Relaxed structures: Fm-3m Ag(111) on F-43m ZnS(111)B

7 cells of Ag(111) on 4 of ZnS(111)B, with [12-3] along [10-1]; the film is strained by −0.6% and −0.6% in the plane and +0.6% along its normal. The learned potential PET-MAD placed the film on the substrate, for up to three pairs of terminations. DFT then relaxed up to 6 Å on each side of the interface, with the rest of the substrate held and the rest of the film rigid, and the same atoms of each slab alone.

The interface (Ag35S32Zn32), relaxed in r2SCAN+rVV10:
99
Lattice="7.595 0 0 3.7975 6.5775 0 0 0 48" pbc="T T F"
Zn 5.695 1.235 6.804
Zn 3.918 4.321 6.803
Zn 7.482 4.325 6.804
S 3.657 2.116 6.902
S 7.733 2.116 6.904
S 9.497 5.485 6.947
S 5.697 5.645 6.906
Zn 3.785 2.186 9.224
Zn 7.609 2.187 9.225
Zn 5.697 5.496 9.226
Zn 9.496 5.483 9.325
S 5.697 3.288 10.037
S 0.006 0.004 10.052
S 3.794 0.004 10.052
S 1.9 3.284 10.052
Zn 0 0 12.37
Zn 3.798 0 12.37
Zn 1.899 3.289 12.37
Zn 5.696 3.289 12.37
S 1.899 1.096 13.145
S 5.696 1.096 13.145
S 3.798 4.385 13.145
S 7.595 4.385 13.145
Zn 1.899 1.096 15.471
Zn 5.696 1.096 15.471
Zn 3.798 4.385 15.471
Zn 7.595 4.385 15.471
S 3.798 2.192 16.246
S 7.595 2.192 16.246
S 5.696 5.481 16.246
S 9.494 5.481 16.246
Zn 3.798 2.192 18.572
Zn 7.595 2.192 18.572
Zn 5.696 5.481 18.572
Zn 9.494 5.481 18.572
S 0 0 19.347
S 3.798 0 19.347
S 1.899 3.289 19.347
S 5.696 3.289 19.347
Zn 0 0 21.672
Zn 3.798 0 21.672
Zn 1.899 3.289 21.672
Zn 5.696 3.289 21.672
S 1.899 1.096 22.447
S 5.696 1.096 22.447
S 3.798 4.385 22.447
S 7.595 4.385 22.447
Zn 1.899 1.098 24.717
Zn 5.701 1.076 24.793
Zn 3.776 4.392 24.793
Zn 7.611 4.401 24.793
S 3.765 2.168 25.512
S 7.633 2.178 25.51
S 5.69 5.524 25.51
S 9.493 5.483 25.665
Zn 3.656 2.095 27.843
Zn 7.751 2.12 27.838
Zn 5.68 5.655 27.838
S 5.695 3.291 27.991
Zn 9.495 5.484 28.042
S 1.921 3.268 28.849
S 7.603 0.032 28.852
S 7.563 6.57 28.85
Zn 5.721 3.298 30.119
Ag 2.47 2.726 31.449
Ag 7.83 0.808 31.456
Ag 6.816 6.407 31.456
Ag 9.505 5.507 31.759
Ag 5.115 1.695 31.919
Ag 7.404 3.616 31.921
Ag 4.598 4.629 31.909
Ag 1.913 1.118 33.827
Ag 4.582 0.144 34.112
Ag 4.047 2.986 34.148
Ag 9.016 3.922 34.112
Ag 6.256 4.912 34.147
Ag 3.53 5.871 34.111
Ag 6.822 2.033 34.151
Ag 6.252 0.478 36.456
Ag 3.54 1.418 36.456
Ag 8.422 2.357 36.456
Ag 5.71 3.297 36.456
Ag 2.997 4.237 36.456
Ag 7.88 5.176 36.456
Ag 5.167 6.116 36.456
Ag 7.881 0.795 38.818
Ag 5.169 1.735 38.818
Ag 2.456 2.675 38.818
Ag 7.339 3.614 38.818
Ag 4.626 4.554 38.818
Ag 9.509 5.493 38.818
Ag 6.796 6.433 38.818
Ag 4.626 0.166 41.191
Ag 1.914 1.106 41.191
Ag 6.796 2.046 41.191
Ag 4.084 2.985 41.191
Ag 8.966 3.925 41.191
Ag 6.254 4.864 41.191
Ag 3.541 5.804 41.191

The strained slab of Fm-3m Ag(111) alone (Ag35), relaxed in r2SCAN+rVV10:
35
Lattice="7.595 0 0 3.7975 6.5775 0 0 0 23.04" pbc="T T F"
Ag 7.872 0.803 6.787
Ag 5.163 1.743 6.787
Ag 2.447 2.684 6.788
Ag 7.331 3.626 6.788
Ag 4.618 4.565 6.789
Ag 9.502 5.504 6.785
Ag 6.79 6.442 6.785
Ag 4.622 0.182 9.159
Ag 1.908 1.119 9.163
Ag 6.793 2.059 9.161
Ag 4.08 2.998 9.161
Ag 8.962 3.939 9.163
Ag 6.248 4.879 9.163
Ag 3.535 5.82 9.161
Ag 6.247 0.492 11.52
Ag 3.535 1.432 11.52
Ag 8.417 2.372 11.52
Ag 5.705 3.311 11.52
Ag 2.992 4.251 11.52
Ag 7.875 5.19 11.52
Ag 5.162 6.13 11.52
Ag 7.876 0.81 13.883
Ag 5.164 1.749 13.883
Ag 2.451 2.689 13.883
Ag 7.334 3.628 13.883
Ag 4.621 4.568 13.883
Ag 9.504 5.508 13.883
Ag 6.791 6.447 13.883
Ag 4.621 0.18 16.255
Ag 1.909 1.12 16.255
Ag 6.791 2.06 16.255
Ag 4.079 2.999 16.255
Ag 8.961 3.939 16.255
Ag 6.249 4.879 16.255
Ag 3.536 5.818 16.255

The interface (Ag35S32Zn32), relaxed in r2SCAN+rVV10:
99
Lattice="7.595 0 0 3.7975 6.5775 0 0 0 50.4" pbc="T T F"
S 5.033 0.703 7.305
Zn 3.96 1.877 8.898
Zn 9.3 5.765 8.907
Zn 7.683 2.244 9.606
S 2.047 3.372 9.661
Zn 5.662 5.463 9.873
S 7.522 0.006 10.002
S 5.664 3.227 9.999
S 7.532 6.544 10.273
Zn 1.961 3.324 12.089
Zn 7.583 0.013 12.352
Zn 5.701 3.275 12.351
Zn 7.558 6.557 12.528
S 5.692 1.096 13.139
S 1.864 1.172 13.099
S 7.644 4.317 13.099
S 3.797 4.386 13.079
Zn 1.899 1.096 15.43
Zn 5.696 1.096 15.43
Zn 3.798 4.385 15.43
Zn 7.595 4.385 15.43
S 3.798 2.192 16.205
S 7.595 2.192 16.205
S 5.696 5.481 16.205
S 9.494 5.481 16.205
Zn 3.798 2.192 18.531
Zn 7.595 2.192 18.531
Zn 5.696 5.481 18.531
Zn 9.494 5.481 18.531
S 0 0 19.306
S 3.798 0 19.306
S 1.899 3.289 19.306
S 5.696 3.289 19.306
Zn 0 0 21.631
Zn 3.798 0 21.631
Zn 1.899 3.289 21.631
Zn 5.696 3.289 21.631
S 1.899 1.096 22.407
S 5.696 1.096 22.407
S 3.798 4.385 22.407
S 7.595 4.385 22.407
Zn 1.899 1.096 24.732
Zn 5.696 1.096 24.732
Zn 3.798 4.385 24.732
Zn 7.595 4.385 24.732
S 3.798 2.192 25.507
S 7.595 2.192 25.507
S 5.696 5.481 25.507
S 9.494 5.481 25.507
Zn 3.787 2.195 27.812
Zn 7.61 2.18 27.812
Zn 5.711 5.5 27.813
Zn 9.501 5.486 27.885
S 5.703 3.291 28.511
S 0.04 0.011 28.631
S 3.782 0.027 28.629
S 1.895 3.261 28.624
Zn 5.705 3.288 30.811
Zn 0.264 0.134 30.965
Zn 3.577 0.146 30.963
Zn 1.893 3.029 30.957
S 3.784 4.371 31.543
S 5.739 1.085 31.552
S 7.597 4.416 31.555
Ag 1.92 1.108 32.857
Ag 4.593 0.191 33.788
Ag 6.844 2.022 33.78
Ag 4.052 2.971 33.779
Ag 8.977 3.892 33.795
Ag 6.264 4.908 33.789
Ag 3.582 5.826 33.787
Ag 3.518 1.434 36.047
Ag 8.437 2.337 36.049
Ag 5.194 6.145 36.047
Ag 6.268 0.475 36.095
Ag 5.715 3.303 36.089
Ag 2.991 4.245 36.099
Ag 7.894 5.198 36.101
Ag 7.873 0.797 38.439
Ag 5.161 1.737 38.439
Ag 2.448 2.676 38.439
Ag 7.331 3.616 38.439
Ag 4.618 4.556 38.439
Ag 9.501 5.495 38.439
Ag 6.788 6.435 38.439
Ag 4.62 0.175 40.801
Ag 1.907 1.115 40.801
Ag 6.79 2.054 40.801
Ag 4.077 2.994 40.801
Ag 8.96 3.933 40.801
Ag 6.247 4.873 40.801
Ag 3.535 5.813 40.801
Ag 6.247 0.485 43.174
Ag 3.535 1.425 43.174
Ag 8.417 2.365 43.174
Ag 5.705 3.304 43.174
Ag 2.992 4.244 43.174
Ag 7.875 5.184 43.174
Ag 5.162 6.123 43.174
